Relaxed structures: amorphous Hf31Nb25W23Zr21 oxide

A learned potential made each cell by melting and quenching, and DFT then relaxed it at 0 K.

A cell of the glass, with its volume free (Hf9Nb8O71W7Zr6), relaxed in r2SCAN+rVV10:
101
Lattice="11.2025 0 0 0 11.2025 0 0 0 11.2025" pbc="T T T"
O 9.961 9.42 0.086
O 2.28 10.375 0.179
O 5.456 10.592 0.214
O 0.997 3.271 0.419
O 7.874 5.235 0.431
O 2.822 5.406 0.433
Hf 11.175 7.694 0.391
Nb 4.477 4.134 0.536
O 4.635 1.972 0.749
W 8.18 8.699 0.755
O 3.801 8.248 0.889
Nb 8.055 3.12 0.995
O 6.933 7.489 1.202
O 7.29 1.322 1.399
Nb 5.447 0.583 1.541
O 6.178 3.794 1.53
W 2.869 9.564 1.644
Nb 1.579 4.432 1.76
O 1.221 8.589 1.771
O 0.668 6.249 1.85
O 9.509 2.123 2.013
O 7.81 9.941 2.008
O 3.264 3.563 2.146
O 9.566 7.737 2.059
O 4.82 5.643 2.254
Hf 6.816 5.716 2.303
O 4.049 10.757 2.446
O 8.382 4.298 2.607
O 10.389 10.713 2.574
Zr 8.576 0.464 2.893
O 0.434 3.742 3.006
Nb 1.574 7.225 3.382
O 3.067 8.366 3.394
O 1.841 10.507 3.402
O 6.308 0.336 3.537
O 2.371 5.491 3.56
Zr 9.841 3.399 3.728
O 7.693 6.996 3.682
Zr 4.235 4.543 3.902
W 9.451 7.252 3.97
O 0.008 8.125 3.954
W 0.191 10.943 4.074
O 0.214 1.469 4.21
O 8.369 1.934 4.278
O 6.271 4.931 4.295
O 10.068 5.608 4.255
O 4.768 2.588 4.477
O 9.532 10.839 4.956
Nb 5.499 1.025 5.08
Zr 2.942 9.477 5.311
O 1.949 7.331 5.41
O 4.054 11.188 5.536
O 9.262 8.097 5.556
O 4.525 8.406 5.568
O 10.16 3.024 5.734
O 0.773 10.13 5.728
O 4.365 5.19 5.813
Hf 8.928 1.364 6.177
O 8.111 4.981 6.177
W 6.252 5.092 6.255
O 6.857 1.169 6.412
Hf 10.229 9.419 6.846
O 0.451 5.334 6.92
Hf 9.857 4.354 7.181
Nb 1.583 6.762 7.157
O 6.155 6.571 7.274
O 3.055 2.358 7.435
O 6.058 3.702 7.359
O 2.769 8.989 7.393
O 9.679 0.087 7.5
Hf 4.757 8.057 7.481
O 0.321 7.951 7.637
O 5.918 9.606 7.644
O 8.689 2.7 7.714
O 9.086 8.924 8.32
O 3.113 6.527 8.388
Zr 7.004 2.268 8.681
O 10.957 3.493 8.73
O 8.819 5.323 8.753
O 5.199 1.374 8.933
W 3.333 1.825 9.031
O 0.204 10.205 8.959
O 3.467 11.062 9.093
O 7.504 0.353 9.165
Hf 1.996 9.645 9.246
Zr 5.658 10.499 9.343
O 4.439 8.559 9.542
Hf 9.314 10.481 9.496
O 1.594 1.503 9.653
O 3.683 3.32 10.051
Nb 0.006 2.438 10.192
O 9.996 1.096 10.364
Hf 3.581 6.914 10.414
O 1.634 7.924 10.354
O 7.213 2.985 10.469
W 9.3 5.455 10.453
O 7.496 9.432 10.462
O 11.079 5.836 10.613
O 5.104 5.543 10.665
O 9.105 7.251 10.819
O 9.673 3.684 11.105

A cell of the glass, with its volume free (Hf9Nb8O71W7Zr6), relaxed in r2SCAN+rVV10:
101
Lattice="11.7149 0 0 0 11.7149 0 0 0 11.7149" pbc="T T T"
Zr 0.011 0.651 0.147
O 9.015 10.623 0.081
Nb 7.361 9.536 0.192
O 0.878 2.779 0.305
O 2.087 0.463 0.837
O 9.877 4.572 0.778
Zr 8.187 3.379 0.905
O 7.586 1.333 0.953
O 0.74 5.423 1.148
Zr 10.632 9.616 1.149
O 10.294 2.08 1.182
W 11.555 3.974 1.243
O 4.394 5.129 1.221
O 3.548 2.382 1.305
O 6.127 9.181 1.601
O 8.547 8.943 1.817
O 11.059 11.508 1.896
O 5.969 2.938 2.138
O 5.11 0.183 2.258
W 4.234 3.872 2.337
O 7.525 5.016 2.311
Hf 3.265 0.561 2.5
Hf 6.85 0.964 2.838
O 11.349 8.646 2.846
O 8.38 2.743 2.939
Hf 10.426 1.418 3.102
O 11.562 3.553 3.087
O 2.601 4.298 3.131
W 7.18 8.987 3.222
O 8.764 0.259 3.377
O 0.967 1.335 3.482
O 2.289 10.794 3.53
W 7.059 3.999 3.698
O 3.526 2.023 3.865
O 5.261 4.516 3.915
O 6.352 7.658 3.922
O 6.754 10.626 3.907
O 10.639 5.907 4.234
Nb 11.45 7.555 4.327
Hf 1.707 3.056 4.415
O 8.724 8.997 4.377
O 6.393 2.175 4.458
O 10.976 11.314 4.458
O 1.591 7.402 4.738
W 1.056 11.406 4.709
O 10.176 2.229 4.94
O 8.148 4.486 5.044
Zr 8.94 10.829 5.073
Hf 10.246 4.137 5.232
O 4.541 0.042 5.402
Hf 4.675 2.033 5.638
O 3.294 3.545 5.843
O 0.543 3.942 5.798
O 1.22 10.012 5.834
O 1.583 0.99 5.891
O 10.869 8.315 5.888
O 7.652 0.248 6.159
Nb 2.623 7.914 6.284
O 3.977 9.209 6.349
O 3.58 6.404 6.627
O 9.994 10.747 6.872
O 5.992 2.392 7.145
Nb 4.255 10.989 7.093
O 10.177 4.4 7.236
O 3.639 1.242 7.385
Hf 3.214 4.635 7.532
Zr 11.534 9.381 7.52
Nb 7.131 1.009 7.736
O 1.497 8.16 7.691
O 11.673 1.877 7.758
O 8.834 2.116 7.935
Nb 0.302 3.904 7.956
O 5.799 11.25 8.04
Nb 1.782 0.959 8.065
O 1.431 5.387 8.06
O 2.081 2.982 8.17
O 2.69 10.916 8.156
Hf 10.212 0.529 8.304
O 0.304 11.216 8.314
O 7.169 4.299 8.797
O 4.651 4.592 8.847
O 10.302 8.548 8.852
O 8.303 11.624 8.954
Zr 9.158 3.886 9.079
O 11.174 3.846 9.582
O 6.447 1.801 9.702
O 9.263 5.823 9.74
W 5.876 3.551 9.818
O 1.709 1.152 10.033
Nb 9.443 7.574 10.183
O 10.345 0.76 10.308
O 4.059 2.929 10.534
O 7.683 8.198 10.589
O 8.67 2.748 10.715
O 4.21 0.317 10.901
Hf 8.256 0.634 10.879
O 6.662 10.979 11.096
W 3.106 1.554 11.233
O 6.461 4.112 11.392
O 0.072 10.389 11.492
O 10.386 7.841 11.692

A cell of the glass, with its volume free (Hf10Nb6O70W7Zr7), relaxed in r2SCAN+rVV10:
100
Lattice="11.1388 0 0 0 11.1388 0 0 0 11.1388" pbc="T T T"
O 0.283 5.796 0.026
O 9.094 0.925 0.312
Hf 2.379 5.632 0.299
O 9.213 7.217 0.535
Zr 9.402 5.168 0.552
O 8.23 9.631 0.775
O 1.094 0.774 1.032
O 10.433 3.335 1
Zr 5.68 5.577 1.122
O 3.763 1.524 1.365
O 7.607 5.034 1.363
O 0.329 8.18 1.419
W 9.748 8.693 1.522
Nb 5.061 8.817 1.55
O 6.745 1.766 1.838
O 1.881 4.292 1.803
O 3.714 6.204 1.793
O 5.923 10.398 1.775
Hf 7.828 0.158 1.978
O 6.117 7.38 2.041
O 4.965 4.096 2.306
O 3.304 9.008 2.336
O 10.117 10.493 2.344
O 10.239 5.587 2.518
Nb 0.703 0.217 2.789
Hf 0.177 3.881 2.827
Hf 5.125 2.096 2.876
O 9.246 7.94 3.15
Hf 3.234 4.871 3.344
O 0.965 9.489 3.535
O 8.732 1.295 3.582
O 0.216 1.897 3.553
O 7.758 10.039 3.684
O 2.284 6.814 3.782
O 2.229 0.451 3.933
W 2.481 8.557 3.953
O 3.635 2.948 4.105
O 9.532 3.973 4.126
Nb 9.234 6.261 4.11
O 6.711 3.229 4.183
O 5.322 0.679 4.315
O 1.474 4.13 4.35
W 8.365 2.683 4.577
O 7.515 5.656 4.687
O 4.517 5.564 4.814
O 3.992 9.156 4.834
Zr 2.012 2.174 5.074
O 10.558 6.186 5.281
Nb 8.221 9.571 5.367
Nb 5.998 5.011 5.663
O 8.684 7.737 5.722
O 1.75 8.464 5.753
Hf 4.669 10.808 5.802
O 9.347 10.862 5.987
O 6.569 9.867 6.249
O 3.456 1.287 6.345
O 8.703 2.414 6.308
O 5.752 3.312 6.395
O 0.675 2.499 6.658
O 0.628 11.071 6.778
O 10.754 8.513 7.072
W 1.25 9.459 7.178
Nb 9.968 6.759 7.275
O 5.784 5.785 7.359
O 5.608 0.536 7.529
Zr 10.062 1.132 7.483
O 0.146 5.425 7.518
O 8.334 5.589 7.478
O 3.04 9.907 7.522
O 3.157 3.723 7.603
Zr 4.65 2.312 7.693
Zr 1.007 3.805 8.221
O 8.332 0.551 8.329
O 3.497 7.097 8.31
W 6.628 10.268 8.421
O 5.265 9.149 8.532
O 8.095 9.193 8.548
Zr 4.02 5.307 8.717
O 5.904 3.799 8.915
W 7.234 5.066 8.89
O 10.535 2.841 9.015
O 1.276 8.844 8.953
O 10.019 7.068 9.082
O 10.651 0.329 9.321
Hf 3.397 8.731 9.395
O 2.133 4.95 9.514
O 4.221 1.794 9.74
O 8.513 4.365 9.928
O 6.608 6.281 9.983
Hf 8.926 10.564 10.058
O 6.703 10.874 10.086
O 1.664 2.252 10.188
Hf 0.275 7.71 10.446
O 2.954 10.621 10.479
O 4.316 5.159 10.717
Hf 10.794 1.831 10.77
O 2.296 7.53 10.77
O 10.386 9.4 10.806
W 3.014 1.201 10.899
O 4.757 8.5 10.933

A cell of the glass, with its volume free (Hf9Nb8O71W7Zr6), relaxed in r2SCAN+rVV10:
101
Lattice="10.9954 0 0 0 10.9954 0 0 0 10.9954" pbc="T T T"
O 9.911 1.325 0.029
W 3.58 7.629 0.064
O 4.865 6.076 0.211
O 7.735 5.773 0.317
Hf 0.285 6.016 0.298
Zr 4.763 4.016 0.468
O 7.111 8.012 0.591
O 3.218 0.326 0.746
Nb 4.936 0.464 1.227
O 6.621 3.69 1.338
O 9.013 10.1 1.277
W 9.117 0.854 1.549
O 8.97 3.161 1.62
O 3.903 8.023 1.756
O 0.436 4.857 1.874
O 0.721 7.577 1.859
W 7.511 6.939 2.121
O 7.444 1.262 2.228
O 3.891 4.427 2.176
O 1.657 2.708 2.728
O 5.332 10.072 2.663
O 10.301 1.18 2.836
O 5.052 1.638 2.789
O 8.059 5.332 2.81
O 8.7 7.94 2.808
Hf 10.734 3.327 2.902
Nb 7.432 3.347 3.174
O 6.008 7.094 3.211
Nb 2.497 4.244 3.369
O 2.214 6.209 3.523
W 1.023 7.658 3.61
Hf 4.45 8.478 3.721
O 2.478 8.814 3.848
O 6.073 4.3 3.949
Zr 6.035 0.498 4.14
O 9.169 3.51 4.194
O 10.62 6.563 4.247
O 10.774 9.277 4.193
O 7.862 10.251 4.28
O 0.658 4.23 4.539
O 7.356 2.017 4.649
O 3.369 3.697 4.879
W 9.431 10.079 5.11
O 4.853 9.939 5.178
Hf 6.077 5.794 5.288
O 4.449 7.081 5.366
O 7.377 7.228 5.528
O 9.756 0.77 5.585
O 1.351 7.326 5.694
O 5.184 1.307 5.843
Nb 0.267 5.631 5.869
Zr 8.825 2.671 6.123
O 7.653 4.425 6.292
O 2.882 0.983 6.39
Hf 3.948 2.807 6.553
O 5.153 4.492 6.629
O 9.078 9.17 6.601
W 4.174 10.785 6.813
O 10.463 3.966 6.867
O 1.903 5.278 6.947
Zr 2.936 7.147 6.934
O 9.984 6.413 7.021
O 3.171 9.253 7.039
Hf 8.275 7.306 7.226
O 7.398 2.205 7.501
O 0.527 10.908 7.697
O 5.733 10.653 7.775
Nb 6.554 3.943 7.927
O 6.698 6.123 7.974
O 9.709 1.983 8.06
O 2.712 3.088 8.141
O 5.211 2.603 8.309
O 1.758 7.714 8.42
O 3.844 5.928 8.509
O 3.371 0.18 8.718
Nb 10.364 3.677 8.8
Hf 1.752 9.657 8.838
O 8.447 4.25 8.959
Nb 2.451 4.827 8.954
Nb 10.554 0.546 9.131
O 7.796 8.097 9.051
Zr 6.745 0.794 9.159
O 0.584 5.23 9.238
O 8.537 10.884 9.28
O 0.649 2.484 9.497
O 10.67 9.523 9.607
O 6.256 4.48 9.896
Hf 6.387 6.745 9.936
O 4.874 8.153 9.859
Hf 2.748 1.62 10.007
O 1.244 0.277 10.168
O 7.595 2.302 10.357
O 2.877 3.756 10.518
Zr 8.945 8.953 10.483
O 2.48 8.969 10.643
O 9.938 4.323 10.75
O 2.284 6.285 10.796
O 4.706 2.052 10.891
O 9.859 7.277 10.945
O 6.141 10.871 10.854
W 8.075 3.936 10.965

A cell of the glass, with its volume free (Hf9Nb8O71W7Zr6), relaxed in r2SCAN+rVV10:
101
Lattice="11.157 0 0 0 11.157 0 0 0 11.157" pbc="T T T"
O 2.588 3.401 0.062
O 6.792 0.224 0.212
O 5.032 4.594 0.29
O 10.551 5.271 0.317
O 4.018 10.238 0.411
O 2.9 6.195 0.508
W 7.049 7.774 0.672
O 4.942 1.788 0.778
O 0.202 10.14 0.871
Nb 6.947 4.681 0.961
Nb 10.36 0.93 1.052
O 10.481 2.728 1.091
O 5.914 8.903 1.438
Zr 3.827 3.212 1.629
O 8.357 7.936 1.831
O 1.218 5.033 1.894
O 6.212 6.271 1.897
Hf 6.688 1.277 2.014
O 8.467 4.247 2.012
O 1.148 7.868 2.006
O 8.699 0.606 2.06
W 10.29 4.762 2.096
O 2.369 10.362 2.19
W 2.514 6.295 2.462
Hf 4.351 9.744 2.526
O 6.033 3.309 2.555
W 0.727 9.499 2.615
O 3.738 7.683 2.698
O 2.548 2.371 2.8
O 5.459 0.121 2.879
O 0 0.624 2.938
O 3.849 5.108 2.871
O 10.047 6.285 2.925
O 10.146 9.46 3.12
O 10.908 3.733 3.451
Hf 5.533 6.551 3.811
O 7.517 1.567 3.962
Zr 8.761 8.011 3.966
O 5.603 8.632 4.012
Zr 9.168 0.259 4.118
Hf 1.065 2.291 4.111
O 1.743 6.435 4.115
O 7.41 6.612 4.191
O 1.323 9.177 4.383
O 8.079 9.826 4.437
Hf 6.41 3.097 4.675
O 3.745 10.006 4.815
O 5.479 4.933 5.073
O 1.647 0.632 5.167
O 10.385 1.944 5.205
O 4.821 2.083 5.182
O 8.214 3.843 5.348
O 9.997 7.514 5.447
Hf 0.729 7.551 5.505
O 1.77 3.414 5.585
W 5.075 9.042 5.805
O 10.389 10.437 5.756
O 5.348 7.148 6.001
Nb 2.308 10.504 6.197
Nb 9.505 3.165 6.422
O 6.293 10.031 6.454
O 8.602 1.09 6.581
O 10.738 4.483 6.693
O 1.6 6.371 6.921
Hf 4.216 2.255 7.029
O 6.104 3.402 6.991
O 3.691 4.424 7.034
O 1.327 8.877 6.956
O 3.571 0.336 7.086
Nb 5.24 5.369 7.055
O 3.793 8.907 7.162
W 10.012 0.155 7.251
Hf 1.515 4.355 7.298
O 0.806 0.121 7.818
O 2.405 2.513 7.95
O 10.473 1.917 8.047
O 8.381 3.736 8.082
Hf 2.51 7.705 8.23
O 4.364 6.682 8.26
O 9.162 10.204 8.375
O 5.144 2.139 8.9
W 6.929 3.043 8.878
O 5.809 4.872 8.932
O 7.612 1.411 8.968
Nb 1.085 1.708 9.047
O 6.039 10.537 9.134
O 0.675 3.663 9.214
O 2.377 5.777 9.305
O 2.854 0.557 9.713
O 2.054 8.756 9.828
Nb 7.772 10.658 9.875
Nb 4.336 5.864 10.184
Zr 4.849 0.503 10.318
O 7.766 8.807 10.485
O 9.291 0.37 10.719
O 7.2 3.343 10.702
O 5.293 7.271 10.671
O 0.746 1.021 10.777
Zr 1.305 4.827 10.85
Zr 2.056 10.344 11.009
O 7.638 6.032 11.06

A cell of the glass, with its volume free (Hf10Nb8O72W6Zr7), relaxed in r2SCAN+rVV10:
103
Lattice="11.4334 0 0 0 11.4334 0 0 0 11.4334" pbc="T T T"
O 7.059 6.384 0.036
O 9.984 10.756 0.023
Zr 2.64 10.997 0.008
O 6.972 9.201 0.231
Zr 11.386 9.214 0.182
O 3.196 1.552 0.269
O 2.089 8.867 0.402
W 3.044 7.186 0.542
Hf 9.633 3.655 0.852
O 5.186 3.596 0.96
O 0.847 10.968 1.083
W 5.72 10.045 1.252
O 7.681 3.95 1.354
O 4.383 6.312 1.381
Hf 10.581 0.631 1.505
O 8.779 1.77 1.532
O 10.682 5.228 1.451
Zr 6.202 5.371 1.549
O 10.846 7.969 1.525
Hf 6.753 2.053 1.599
Nb 3.569 2.76 1.556
O 2.288 4.01 2.045
O 6.614 11.39 2.027
O 1.889 6.928 2.078
O 3.78 10.915 2.051
O 5.289 8.769 2.326
O 10.993 2.588 2.421
Nb 0.07 6.497 2.541
O 4.911 1.906 2.758
O 2.439 1.67 2.958
O 7.203 6.455 2.96
O 10.047 0.32 3.34
Hf 1.122 3.229 3.543
O 5.531 4.617 3.553
O 7.244 2.164 3.683
W 3.442 0.169 3.763
Zr 9.315 2.114 3.919
O 0.452 5.057 3.953
O 10.488 7.116 3.989
O 9.242 4.172 4.081
O 2.01 10.887 4.317
Zr 5.579 2.816 4.627
Nb 6.548 6.001 4.602
O 4.691 10.396 4.604
O 5.143 7.304 4.72
O 4.035 1.457 5.11
O 11.138 2.533 5.184
Hf 10.053 5.592 5.198
O 2.058 3.028 5.396
O 8.167 6.603 5.44
O 6.819 4.251 5.683
Nb 5.194 8.934 5.692
O 8.815 1.836 5.943
O 6.934 9.083 6.168
O 6.229 1.979 6.426
O 4.427 3.976 6.372
O 0.031 4.884 6.597
W 0.63 3.17 6.657
W 7.779 2.9 6.912
O 8.928 4.388 6.965
O 6.075 6.525 6.967
O 10.051 6.94 6.996
O 0.768 9.54 7.004
Zr 3.409 1.961 7.096
O 3.133 0.067 7.281
Hf 8.104 7.716 7.256
O 4.281 8.798 7.274
O 1.237 1.584 7.603
W 5.279 5.022 7.592
O 2.152 3.864 7.68
O 1.878 7.029 7.894
Hf 0.139 7.962 7.96
O 9.285 9.181 8.02
Hf 1.438 10.917 8.208
O 10.839 3.103 8.255
O 6.578 4.16 8.391
O 7.87 2.091 8.527
O 4.721 2.101 8.678
Zr 9.803 5.09 8.737
O 10.749 0.268 8.77
O 4.083 5.46 8.836
O 5.555 10.984 8.762
O 8.323 6.54 8.948
Hf 1.932 5.406 8.988
O 6.604 8.4 9.018
Hf 4.626 9.274 9.22
Nb 6.253 1.15 9.307
O 11.413 6.093 9.269
O 2.792 10.06 9.515
Nb 9.54 10.453 9.452
O 0.193 9.26 9.577
O 7.965 11.275 9.551
Nb 0.307 2.127 9.74
O 1.474 0.655 10.059
O 1.338 3.552 10.1
O 9.397 4.227 10.43
Nb 7.682 7.774 10.448
O 9.381 8.513 10.613
O 4.191 7.855 10.676
O 2.239 5.999 10.946
O 6.286 1.423 11.114
O 4.647 10.377 11.186
O 10.741 2.067 11.329
